Relaxed crystal structures

Ca6TaO8 (Fm-3m), relaxed in r2SCAN:
{"group": "Fm-3m", "cell": {"a": 9.482}, "sites": [["Ca", "24d", 0, 0.25, 0.25], ["Ta", "4a", 0, 0, 0], ["O", "8c", 0.25, 0.25, 0.25], ["O", "24e", 0.2162, 0, 0]]}

Mg6SiO8 (Fm-3m), relaxed in r2SCAN:
{"group": "Fm-3m", "cell": {"a": 8.307}, "sites": [["Mg", "24d", 0, 0.25, 0.25], ["Si", "4a", 0, 0, 0], ["O", "8c", 0.25, 0.25, 0.25], ["O", "24e", 0.2188, 0, 0]]}

Mg6TiO8 (Fm-3m), relaxed in r2SCAN:
{"group": "Fm-3m", "cell": {"a": 8.427}, "sites": [["Mg", "24d", 0, 0.25, 0.25], ["Ti", "4a", 0, 0, 0], ["O", "8c", 0.25, 0.25, 0.25], ["O", "24e", 0.2319, 0, 0]]}

Sr6ThO8 (Fm-3m), relaxed in r2SCAN:
{"group": "Fm-3m", "cell": {"a": 10.355}, "sites": [["Sr", "24d", 0, 0.25, 0.25], ["Th", "4a", 0, 0, 0], ["O", "8c", 0.25, 0.25, 0.25], ["O", "24e", 0.2234, 0, 0]]}

Ca6TiO8 (Fm-3m), relaxed in r2SCAN:
{"group": "Fm-3m", "cell": {"a": 9.417}, "sites": [["Ca", "24d", 0, 0.25, 0.25], ["Ti", "4a", 0, 0, 0], ["O", "8c", 0.25, 0.25, 0.25], ["O", "24e", 0.2131, 0, 0]]}

Ca6SiO8 (Fm-3m), relaxed in r2SCAN:
{"group": "Fm-3m", "cell": {"a": 9.323}, "sites": [["Ca", "24d", 0, 0.25, 0.25], ["Si", "4a", 0, 0, 0], ["O", "8c", 0.25, 0.25, 0.25], ["O", "24e", 0.2006, 0, 0]]}

Sr6HfO8 (Fm-3m), relaxed in SCAN:
{"group": "Fm-3m", "cell": {"a": 10.098}, "sites": [["Sr", "24d", 0, 0.25, 0.25], ["Hf", "4a", 0, 0, 0], ["O", "8c", 0.25, 0.25, 0.25], ["O", "24e", 0.2096, 0, 0]]}

Ca6ZrO8 (Fmmm), relaxed in r2SCAN:
{"group": "Fmmm", "cell": {"a": 9.649, "b": 6.738, "c": 13.056}, "sites": [["Zr", "4a", 0, 0, 0], ["Ca", "16j", 0.25, 0.25, 0.1227], ["Ca", "8i", 0, 0, 0.2626], ["O", "8g", 0.216, 0, 0], ["O", "16m", 0, 0.2169, 0.1229], ["O", "8d", 0.25, 0, 0.25]]}

Ca6ZrO8 (Cmc21), relaxed in r2SCAN:
{"group": "Cmc2_1", "cell": {"a": 3.299, "b": 11.182, "c": 22.478}, "sites": [["Zr", "4a", 0, 0.8343, 0.162], ["Ca", "4a", 0, 0.5609, 0.2626], ["Ca", "4a", 0, 0.1022, 0.0949], ["Ca", "4a", 0, 0.3729, 0.0268], ["Ca", "4a", 0, 0.6438, 0.9607], ["Ca", "4a", 0, 0.9161, 0.8972], ["Ca", "4a", 0, 0.1843, 0.8289], ["O", "4a", 0, 0.9213, 0.238], ["O", "4a", 0, 0.2234, 0.1774], ["O", "4a", 0, 0.4506, 0.1256], ["O", "4a", 0, 0.7436, 0.0696], ["O", "4a", 0, 0.0125, 0.0005], ["O", "4a", 0, 0.2805, 0.9355], ["O", "4a", 0, 0.5532, 0.8676], ["O", "4a", 0, 0.8271, 0.8088]]}
